Relaxed structures from a DFT study of these cases:
- Rh (Fm-3m)
- pseudomorphic Rh on bare TiN(111), ending in Ti

They can include metastable forms and reference structures, such as a clean host or a free molecule. Learned potentials proposed many of the starting structures, and made any amorphous part.

Whole layers (N3ORhTi4), relaxed in r2SCAN+rVV10 with the first 4 atoms held:
9
Lattice="2.5869 -1.4935 0 0 2.9871 0 0 0 30.2" pbc="T T F"
O 0 0 2
Ti 1.725 0 2.95
N 0.862 1.494 4.169
Ti 0 0 5.389
N 1.725 0 6.618
Ti 0.862 1.494 7.868
N 0 0 9.048
Ti 1.725 0 10.263
Rh 0 2.987 12.153

Whole layers (N3ORhTi4), relaxed in r2SCAN+rVV10 with the first 4 atoms held:
9
Lattice="2.5869 -1.4935 0 0 2.9871 0 0 0 30.2" pbc="T T F"
O 0 0 2
Ti 1.725 0 2.95
N 0.862 1.494 4.169
Ti 0 0 5.389
N 1.725 0 6.615
Ti 0.862 1.494 7.855
N 0 0 9.071
Ti 1.725 0 10.21
Rh 1.725 0 12.355

Whole layers (N3ORhTi4), relaxed in r2SCAN+rVV10 with the first 4 atoms held:
9
Lattice="2.5869 -1.4935 0 0 2.9871 0 0 0 30.2" pbc="T T F"
O 0 0 2
Ti 1.725 0 2.95
N 0.862 1.494 4.169
Ti 0 0 5.389
N 1.725 -0.001 6.613
Ti 0.864 1.492 7.84
N 0.001 2.985 9.066
Ti 1.726 -0.002 10.26
Rh 0.865 1.489 12.11

Whole layers (N3ORhTi4), relaxed in PBEsol with the first 4 atoms held:
9
Lattice="2.5869 -1.4935 0 0 2.9871 0 0 0 30.2" pbc="T T F"
O 0 0 2
Ti 1.725 0 2.95
N 0.862 1.494 4.169
Ti 0 0 5.389
N 1.725 0 6.599
Ti 0.862 1.494 7.815
N 0 0 9.035
Ti 1.725 0 10.207
Rh 0.862 1.494 12.066

Whole layers (N3ORhTi4), relaxed in rev-vdW-DF2 with the first 4 atoms held:
9
Lattice="2.5869 -1.4935 0 0 2.9871 0 0 0 30.2" pbc="T T F"
O 0 0 2
Ti 1.725 0 2.95
N 0.862 1.494 4.169
Ti 0 0 5.389
N 1.725 0 6.618
Ti 0.862 1.494 7.85
N 0 0 9.079
Ti 1.725 0 10.265
Rh 0.862 1.494 12.144

Whole layers (N3ORhTi4), relaxed in RPBE with the first 4 atoms held:
9
Lattice="2.5869 -1.4935 0 0 2.9871 0 0 0 30.2" pbc="T T F"
O 0 0 2
Ti 1.725 0 2.95
N 0.862 1.494 4.169
Ti 0 0 5.389
N 1.724 0 6.65
Ti 0.862 1.494 7.905
N 0 0 9.149
Ti 1.725 0 10.352
Rh 0.862 1.493 12.279

Whole layers (N3ORh2Ti4, net moment 1.9 μB), relaxed in r2SCAN+rVV10 with the first 4 atoms held:
10
Lattice="2.5869 -1.4935 0 0 2.9871 0 0 0 30.2" pbc="T T F"
O 0 0 2
Ti 1.725 0 2.95
N 0.862 1.494 4.169
Ti 0 0 5.389
N 1.725 0 6.617
Ti 0.862 1.494 7.845
N 0 0 9.072
Ti 1.725 0 10.236
Rh 0.863 1.493 12.261
Rh 0 0 14.323

Whole layers (N3ORh2Ti4, net moment 1.9 μB), relaxed in r2SCAN+rVV10 with the first 4 atoms held:
10
Lattice="2.5869 -1.4935 0 0 2.9871 0 0 0 30.2" pbc="T T F"
O 0 0 2
Ti 1.725 0 2.95
N 0.862 1.494 4.169
Ti 0 0 5.389
N 1.725 0 6.622
Ti 0.862 1.494 7.875
N 0 0 9.057
Ti 1.725 0 10.235
Rh 0 0 12.302
Rh 0.862 1.493 14.346

Whole layers (N3ORh2Ti4, net moment 1.8 μB), relaxed in r2SCAN+rVV10 with the first 4 atoms held:
10
Lattice="2.5869 -1.4935 0 0 2.9871 0 0 0 30.2" pbc="T T F"
O 0 0 2
Ti 1.725 0 2.95
N 0.862 1.494 4.169
Ti 0 0 5.389
N 1.725 0 6.617
Ti 0.862 1.494 7.844
N 0 0 9.064
Ti 1.724 0 10.245
Rh 0.862 1.493 12.229
Rh 1.724 0 14.244

Whole layers (N3ORh2Ti4, net moment 1.7 μB), relaxed in r2SCAN+rVV10 with the first 4 atoms held:
10
Lattice="2.5869 -1.4935 0 0 2.9871 0 0 0 30.2" pbc="T T F"
O 0 0 2
Ti 1.725 0 2.95
N 0.862 1.494 4.169
Ti 0 0 5.389
N 1.724 0 6.621
Ti 0.862 1.494 7.877
N 2.587 -1.493 9.047
Ti 1.724 0.001 10.25
Rh 2.585 -1.491 12.248
Rh 1.723 0.003 14.257

Whole layers (N3ORh2Ti4, net moment 1.8 μB), relaxed in r2SCAN+rVV10 with the first 4 atoms held:
10
Lattice="2.5869 -1.4935 0 0 2.9871 0 0 0 30.2" pbc="T T F"
O 0 0 2
Ti 1.725 0 2.95
N 0.862 1.494 4.169
Ti 0 0 5.389
N 1.725 -0.001 6.616
Ti 0.867 1.485 7.841
N 0 0 9.065
Ti 1.7 0.043 10.242
Rh 0.992 1.269 12.257
Rh 0.059 2.885 14.322

Whole layers (N3ORh2Ti4, net moment 1.3 μB), relaxed in PBEsol with the first 4 atoms held:
10
Lattice="2.5869 -1.4935 0 0 2.9871 0 0 0 30.2" pbc="T T F"
O 0 0 2
Ti 1.725 0 2.95
N 0.862 1.494 4.169
Ti 0 0 5.389
N 1.725 0 6.603
Ti 0.862 1.494 7.82
N 0 0 9.036
Ti 1.725 0 10.194
Rh 0.862 1.493 12.185
Rh 1.724 0 14.171

Whole layers (N3ORh2Ti4, net moment 1.3 μB), relaxed in rev-vdW-DF2 with the first 4 atoms held:
10
Lattice="2.5869 -1.4935 0 0 2.9871 0 0 0 30.2" pbc="T T F"
O 0 0 2
Ti 1.725 0 2.95
N 0.862 1.494 4.169
Ti 0 0 5.389
N 1.725 0 6.622
Ti 0.862 1.494 7.851
N 0 0 9.077
Ti 1.724 0 10.253
Rh 0.862 1.493 12.25
Rh 1.724 0 14.283

Whole layers (N3ORh2Ti4, net moment 1.5 μB), relaxed in RPBE with the first 4 atoms held:
10
Lattice="2.5869 -1.4935 0 0 2.9871 0 0 0 30.2" pbc="T T F"
O 0 0 2
Ti 1.725 0 2.95
N 0.862 1.494 4.169
Ti 0 0 5.389
N 1.725 0 6.653
Ti 0.862 1.494 7.903
N 0 0 9.145
Ti 1.725 0 10.341
Rh 0.862 1.493 12.382
Rh 1.724 0 14.464

Whole layers (N3ORh3Ti4, net moment 3 μB), relaxed in r2SCAN+rVV10 with the first 4 atoms held:
11
Lattice="2.5869 -1.4935 0 0 2.9871 0 0 0 30.2" pbc="T T F"
O 0 0 2
Ti 1.725 0 2.95
N 0.862 1.494 4.169
Ti 0 0 5.389
N 1.724 0 6.615
Ti 0.862 1.493 7.84
N 2.586 1.493 9.064
Ti 1.724 0 10.259
Rh 0.86 1.492 12.182
Rh 1.722 -0.002 14.345
Rh 2.584 1.492 16.319

Whole layers (N3ORh3Ti4, net moment 2.9 μB), relaxed in r2SCAN+rVV10 with the first 4 atoms held:
11
Lattice="2.5869 -1.4935 0 0 2.9871 0 0 0 30.2" pbc="T T F"
O 0 0 2
Ti 1.725 0 2.95
N 0.862 1.494 4.169
Ti 0 0 5.389
N 1.725 0 6.617
Ti 0.862 1.493 7.844
N 0 2.986 9.066
Ti 1.725 -0.001 10.249
Rh 0.864 1.491 12.211
Rh 1.726 -0.003 14.296
Rh 0.864 1.49 16.249

Whole layers (N3ORh3Ti4, net moment 3 μB), relaxed in r2SCAN+rVV10 with the first 4 atoms held:
11
Lattice="2.5869 -1.4935 0 0 2.9871 0 0 0 30.2" pbc="T T F"
O 0 0 2
Ti 1.725 0 2.95
N 0.862 1.494 4.169
Ti 0 0 5.389
N 1.724 0 6.617
Ti 0.862 1.494 7.874
N 2.586 -1.493 9.044
Ti 1.724 0.001 10.256
Rh 2.586 -1.492 12.207
Rh 1.723 0.002 14.364
Rh 0.86 1.497 16.339

Whole layers (N3ORh3Ti4, net moment 2.9 μB), relaxed in r2SCAN+rVV10 with the first 4 atoms held:
11
Lattice="2.5869 -1.4935 0 0 2.9871 0 0 0 30.2" pbc="T T F"
O 0 0 2
Ti 1.725 0 2.95
N 0.862 1.494 4.169
Ti 0 0 5.389
N 1.724 0 6.618
Ti 0.862 1.494 7.875
N 2.586 -1.492 9.046
Ti 1.723 0.002 10.245
Rh 2.582 -1.485 12.243
Rh 1.719 0.01 14.322
Rh 2.581 -1.483 16.276

Whole layers (N3ORh3Ti4, net moment 3.1 μB), relaxed in r2SCAN+rVV10 with the first 4 atoms held:
11
Lattice="2.5869 -1.4935 0 0 2.9871 0 0 0 30.2" pbc="T T F"
O 0 0 2
Ti 1.725 0 2.95
N 0.862 1.494 4.169
Ti 0 0 5.389
N 1.725 0 6.616
Ti 0.862 1.494 7.843
N 0 0 9.069
Ti 1.725 0 10.258
Rh 0.863 1.493 12.194
Rh 0 0 14.414
Rh 1.725 0 16.384

Whole layers (N3ORh3Ti4, net moment 3.2 μB), relaxed in r2SCAN+rVV10 with the first 4 atoms held:
11
Lattice="2.5869 -1.4935 0 0 2.9871 0 0 0 30.2" pbc="T T F"
O 0 0 2
Ti 1.725 0 2.95
N 0.862 1.494 4.169
Ti 0 0 5.389
N 1.724 0 6.617
Ti 0.862 1.494 7.846
N 2.586 -1.493 9.07
Ti 1.724 0.001 10.246
Rh 0.861 1.496 12.223
Rh 2.585 -1.49 14.374
Rh 0.86 1.497 16.331

Whole layers (N3ORh3Ti4, net moment 3.2 μB), relaxed in r2SCAN+rVV10 with the first 4 atoms held:
11
Lattice="2.5869 -1.4935 0 0 2.9871 0 0 0 30.2" pbc="T T F"
O 0 0 2
Ti 1.725 0 2.95
N 0.862 1.494 4.169
Ti 0 0 5.389
N 1.724 -0.001 6.617
Ti 0.861 1.492 7.874
N 2.585 1.491 9.05
Ti 1.723 -0.003 10.252
Rh 2.584 1.488 12.22
Rh 0.857 1.483 14.425
Rh 1.718 -0.012 16.395

Whole layers (N3ORh3Ti4, net moment 3.2 μB), relaxed in r2SCAN+rVV10 with the first 4 atoms held:
11
Lattice="2.5869 -1.4935 0 0 2.9871 0 0 0 30.2" pbc="T T F"
O 0 0 2
Ti 1.725 0 2.95
N 0.862 1.494 4.169
Ti 0 0 5.389
N 1.725 -0.001 6.619
Ti 0.863 1.493 7.874
N 0.001 2.986 9.052
Ti 1.726 -0.002 10.241
Rh 0.008 2.973 12.254
Rh 0.87 1.481 14.387
Rh 0.008 2.974 16.343

Whole layers (N3ORh3Ti4, net moment 1.3 μB), relaxed in PBEsol with the first 4 atoms held:
11
Lattice="2.5869 -1.4935 0 0 2.9871 0 0 0 30.2" pbc="T T F"
O 0 0 2
Ti 1.725 0 2.95
N 0.862 1.494 4.169
Ti 0 0 5.389
N 1.725 0 6.603
Ti 0.862 1.494 7.82
N 0 0 9.038
Ti 1.724 0 10.196
Rh 0.863 1.493 12.179
Rh 1.725 -0.001 14.21
Rh 0.863 1.493 16.117

Whole layers (N3ORh3Ti4, net moment 1.2 μB), relaxed in rev-vdW-DF2 with the first 4 atoms held:
11
Lattice="2.5869 -1.4935 0 0 2.9871 0 0 0 30.2" pbc="T T F"
O 0 0 2
Ti 1.725 0 2.95
N 0.862 1.494 4.169
Ti 0 0 5.389
N 1.725 0 6.621
Ti 0.862 1.494 7.851
N 0 0 9.079
Ti 1.724 0 10.255
Rh 0.863 1.493 12.246
Rh 1.725 -0.001 14.319
Rh 0.863 1.493 16.263

Whole layers (N3ORh3Ti4, net moment 1.8 μB), relaxed in RPBE with the first 4 atoms held:
11
Lattice="2.5869 -1.4935 0 0 2.9871 0 0 0 30.2" pbc="T T F"
O 0 0 2
Ti 1.725 0 2.95
N 0.862 1.494 4.169
Ti 0 0 5.389
N 1.725 0 6.652
Ti 0.862 1.493 7.903
N 0 0 9.146
Ti 1.725 0 10.342
Rh 0.863 1.493 12.378
Rh 1.725 -0.001 14.511
Rh 0.863 1.492 16.501
